Relaxed structures: P63/mmc MoTe2(0001) on I-42d CuGaS2(101)

8 cells of MoTe2(0001) on 3 of CuGaS2(101), with [1-100] along [11-1]; the film is strained by +4.9% and +2.2% in the plane and −2.1% along its normal. The learned potential PET-MAD placed the film on the substrate, for up to three pairs of terminations. DFT then relaxed up to 6 Å on each side of the interface, with the rest of the substrate held and the rest of the film rigid, and the same atoms of each slab alone.

The strained slab of P63/mmc MoTe2(0001) alone (32 Mo and 64 Te atoms), relaxed in r2SCAN+rVV10:
96
Lattice="-2.6528 5.8653 0 -13.2638 -5.8653 0 0 0 38.4" pbc="T T F"
Te -12.037 -3.49 7.085
Te -8.721 -2.024 7.084
Te -15.021 -1.291 7.084
Te -5.405 -0.558 7.084
Te -11.706 0.176 7.084
Te -2.088 0.908 7.084
Te -8.39 1.642 7.084
Te -5.074 3.107 7.084
Mo -14.14 -3.233 8.837
Mo -10.825 -1.767 8.837
Mo -7.508 -0.301 8.837
Mo -13.809 0.433 8.837
Mo -4.192 1.165 8.837
Mo -10.493 1.899 8.837
Mo -7.177 3.366 8.837
Mo -3.861 4.831 8.838
Te -12.037 -3.487 10.59
Te -8.722 -2.021 10.589
Te -15.021 -1.287 10.589
Te -5.405 -0.555 10.589
Te -11.707 0.179 10.59
Te -2.089 0.912 10.59
Te -8.39 1.645 10.59
Te -5.074 3.111 10.589
Te -14.145 -3.197 13.961
Te -10.829 -1.731 13.961
Te -7.513 -0.264 13.961
Te -13.813 0.469 13.961
Te -4.197 1.202 13.961
Te -10.497 1.935 13.961
Te -7.181 3.401 13.961
Te -3.865 4.868 13.961
Mo -12.042 -3.45 15.721
Mo -8.726 -1.984 15.721
Mo -15.027 -1.251 15.721
Mo -5.41 -0.518 15.721
Mo -11.711 0.215 15.721
Mo -2.095 0.949 15.721
Mo -8.395 1.682 15.721
Mo -5.079 3.148 15.721
Te -14.144 -3.195 17.479
Te -10.828 -1.728 17.479
Te -7.512 -0.262 17.479
Te -13.813 0.471 17.479
Te -4.197 1.204 17.479
Te -10.497 1.938 17.479
Te -7.181 3.404 17.479
Te -3.865 4.87 17.479
Te -12.043 -3.461 20.927
Te -8.727 -1.995 20.927
Te -15.027 -1.262 20.927
Te -5.411 -0.528 20.927
Te -11.711 0.205 20.927
Te -2.095 0.938 20.927
Te -8.395 1.671 20.927
Te -5.079 3.137 20.927
Mo -14.144 -3.207 22.684
Mo -10.828 -1.74 22.684
Mo -7.512 -0.274 22.684
Mo -13.813 0.459 22.684
Mo -4.196 1.192 22.684
Mo -10.497 1.926 22.684
Mo -7.181 3.392 22.684
Mo -3.865 4.858 22.684
Te -12.043 -3.457 24.442
Te -8.727 -1.991 24.442
Te -15.027 -1.258 24.442
Te -5.411 -0.524 24.442
Te -11.711 0.209 24.442
Te -2.095 0.942 24.442
Te -8.396 1.675 24.442
Te -5.08 3.141 24.442
Te -14.151 -3.169 27.812
Te -10.835 -1.702 27.812
Te -7.519 -0.236 27.812
Te -13.819 0.497 27.812
Te -4.203 1.23 27.812
Te -10.503 1.963 27.812
Te -7.187 3.43 27.812
Te -3.871 4.896 27.812
Mo -12.048 -3.423 29.564
Mo -8.732 -1.956 29.564
Mo -15.032 -1.223 29.564
Mo -5.416 -0.49 29.564
Mo -11.716 0.243 29.564
Mo -2.1 0.976 29.564
Mo -8.4 1.71 29.564
Mo -5.085 3.176 29.564
Te -14.151 -3.165 31.316
Te -10.835 -1.699 31.316
Te -7.519 -0.232 31.316
Te -13.82 0.501 31.316
Te -4.203 1.234 31.316
Te -10.504 1.967 31.316
Te -7.188 3.433 31.316
Te -3.872 4.9 31.316

The interface (30 Cu, 30 Ga, 32 Mo, 60 S and 64 Te atoms), relaxed in r2SCAN+rVV10:
216
Lattice="-2.6528 5.8653 0 -13.2638 -5.8653 0 0 0 64" pbc="T T F"
S -12.258 1.563 7.036
S -6.952 1.563 7.036
S -1.647 1.563 7.036
Cu -13.337 -5.598 7.59
Cu -10.684 0.267 7.59
Cu -5.378 0.267 7.59
Cu -13.569 -3.011 8.242
Cu -8.263 -3.011 8.242
Cu -5.611 2.854 8.242
S -14.495 -0.915 8.542
S -9.19 -0.915 8.542
S -3.884 -0.915 8.542
Ga -13.179 0.956 8.993
Ga -7.873 0.956 8.993
Ga -2.568 0.956 8.993
S -11.903 -3.18 9.698
S -9.251 2.685 9.698
S -3.945 2.685 9.698
Ga -10.619 -1.379 10.288
Ga -5.313 -1.379 10.288
Ga -2.66 4.486 10.288
S -11.946 0.38 10.872
S -6.64 0.38 10.872
S -1.335 0.38 10.872
Cu -13.263 -3.727 11.45
Cu -10.61 2.138 11.45
Cu -5.305 2.138 11.45
S -14.588 -1.967 12.049
S -9.282 -1.967 12.049
S -6.629 3.899 12.049
Cu -13.264 -0.2 12.64
Cu -7.958 -0.2 12.64
Cu -2.653 -0.2 12.64
S -11.937 -4.301 13.23
S -9.285 1.565 13.23
S -3.979 1.565 13.23
Ga -10.611 -2.533 13.823
Ga -7.958 3.332 13.823
Ga -2.653 3.332 13.823
S -11.94 -0.767 14.415
S -6.634 -0.767 14.415
S -3.982 5.098 14.415
Ga -13.264 -4.866 15.006
Ga -10.611 0.999 15.006
Ga -5.306 0.999 15.006
S -9.285 -3.099 15.6
S -6.632 2.767 15.6
S -1.326 2.767 15.6
Cu -13.264 -1.333 16.189
Cu -7.958 -1.333 16.189
Cu -5.306 4.532 16.189
S -14.588 0.433 16.781
S -9.282 0.433 16.781
S -3.977 0.433 16.781
Cu -10.611 -3.666 17.372
Cu -7.958 2.199 17.372
Cu -2.653 2.199 17.372
S -11.937 -1.901 17.962
S -6.632 -1.901 17.962
S -3.979 3.964 17.962
Ga -10.611 -0.134 18.555
Ga -5.306 -0.134 18.555
Ga -2.653 5.732 18.555
S -11.94 1.633 19.147
S -6.634 1.633 19.147
S -1.329 1.633 19.147
Ga -13.264 -2.466 19.738
Ga -7.958 -2.466 19.738
Ga -5.306 3.399 19.738
S -14.59 -0.699 20.332
S -9.285 -0.699 20.332
S -3.979 -0.699 20.332
Cu -13.264 1.066 20.921
Cu -7.958 1.066 20.921
Cu -2.653 1.066 20.921
S -11.935 -3.033 21.513
S -9.282 2.832 21.513
S -3.977 2.832 21.513
Cu -10.611 -1.267 22.104
Cu -5.306 -1.267 22.104
Cu -2.653 4.599 22.104
S -11.937 0.499 22.693
S -6.632 0.499 22.693
S -1.326 0.499 22.693
Ga -13.264 -3.599 23.287
Ga -10.611 2.266 23.287
Ga -5.306 2.266 23.287
S -14.593 -1.833 23.878
S -9.287 -1.833 23.878
S -6.634 4.032 23.878
Ga -13.256 -0.07 24.466
Ga -7.949 -0.072 24.465
Ga -2.64 -0.073 24.469
S -11.932 -4.175 25.063
S -9.281 1.685 25.061
S -3.969 1.691 25.061
Cu -10.612 -2.396 25.674
Cu -7.961 3.461 25.666
Cu -2.646 3.465 25.676
S -11.947 -0.626 26.241
S -6.636 -0.633 26.236
S -3.979 5.238 26.244
Cu -13.18 -4.794 26.893
Cu -10.526 1.061 26.892
Cu -5.218 1.055 26.883
S -6.542 2.866 27.347
S -14.495 -2.98 27.371
S -9.192 -2.99 27.355
Ga -2.651 -1.156 28.057
Ga -13.264 -1.119 28.072
Ga -7.953 -1.139 28.06
Ga -8.306 2.464 28.645
Ga -10.949 -3.376 28.668
Ga -2.995 2.449 28.663
S -14.645 0.539 28.773
S -9.333 0.511 28.763
S -4.033 0.499 28.752
S -6.595 -1.759 29.719
S -11.849 -1.683 29.705
S -3.944 4.098 29.715
Te -12.935 -3.011 32.815
Te -9.585 -1.528 32.773
Te -6.285 -0.022 32.801
Te -12.582 0.679 32.774
Te -2.958 1.423 32.785
Te -9.257 2.134 32.794
Te -5.969 3.618 32.797
Te -2.621 5.095 32.814
Mo -10.808 -3.247 34.531
Mo -7.492 -1.774 34.528
Mo -13.786 -1.04 34.545
Mo -4.183 -0.294 34.538
Mo -10.481 0.416 34.527
Mo -3.852 3.363 34.535
Mo -0.875 1.154 34.567
Mo -7.171 1.9 34.56
Te -12.904 -2.987 36.298
Te -9.593 -1.523 36.277
Te -6.284 -0.054 36.291
Te -12.573 0.682 36.285
Te -2.981 1.423 36.298
Te -9.279 2.144 36.288
Te -5.951 3.628 36.292
Te -2.628 5.071 36.298
Te -10.808 -3.265 39.697
Te -7.492 -1.799 39.697
Te -13.792 -1.066 39.697
Te -4.176 -0.332 39.697
Te -10.476 0.401 39.697
Te -0.86 1.134 39.697
Te -7.16 1.867 39.697
Te -3.844 3.333 39.697
Mo -12.91 -3.012 41.457
Mo -9.594 -1.545 41.457
Mo -6.278 -0.079 41.457
Mo -12.578 0.654 41.457
Mo -2.962 1.387 41.457
Mo -9.262 2.12 41.457
Mo -5.947 3.587 41.457
Mo -2.631 5.053 41.457
Te -10.808 -3.267 43.215
Te -7.492 -1.801 43.215
Te -13.792 -1.068 43.215
Te -4.176 -0.335 43.215
Te -10.476 0.398 43.215
Te -0.86 1.131 43.215
Te -7.16 1.865 43.215
Te -3.845 3.331 43.215
Te -12.91 -3.001 46.663
Te -9.594 -1.534 46.663
Te -6.278 -0.068 46.663
Te -12.578 0.665 46.663
Te -2.962 1.398 46.663
Te -9.262 2.131 46.663
Te -5.946 3.598 46.663
Te -2.63 5.064 46.663
Mo -10.808 -3.256 48.421
Mo -7.492 -1.789 48.421
Mo -13.792 -1.056 48.421
Mo -4.176 -0.323 48.421
Mo -10.476 0.41 48.421
Mo -0.86 1.143 48.421
Mo -7.161 1.877 48.421
Mo -3.845 3.343 48.421
Te -12.909 -3.005 50.179
Te -9.593 -1.538 50.179
Te -6.277 -0.072 50.179
Te -12.578 0.661 50.179
Te -2.961 1.394 50.179
Te -9.262 2.127 50.179
Te -5.946 3.594 50.179
Te -2.63 5.06 50.179
Te -10.802 -3.293 53.548
Te -7.486 -1.827 53.548
Te -13.786 -1.094 53.548
Te -4.17 -0.361 53.548
Te -10.47 0.373 53.548
Te -0.854 1.106 53.548
Te -7.154 1.839 53.548
Te -3.838 3.305 53.548
Mo -12.904 -3.039 55.301
Mo -9.588 -1.573 55.301
Mo -6.272 -0.107 55.301
Mo -12.573 0.626 55.301
Mo -2.957 1.359 55.301
Mo -9.257 2.093 55.301
Mo -5.941 3.559 55.301
Mo -2.625 5.025 55.301
Te -10.801 -3.297 57.053
Te -7.485 -1.831 57.053
Te -13.785 -1.097 57.053
Te -4.169 -0.364 57.053
Te -10.47 0.369 57.053
Te -0.853 1.102 57.053
Te -7.154 1.835 57.053
Te -3.838 3.302 57.053
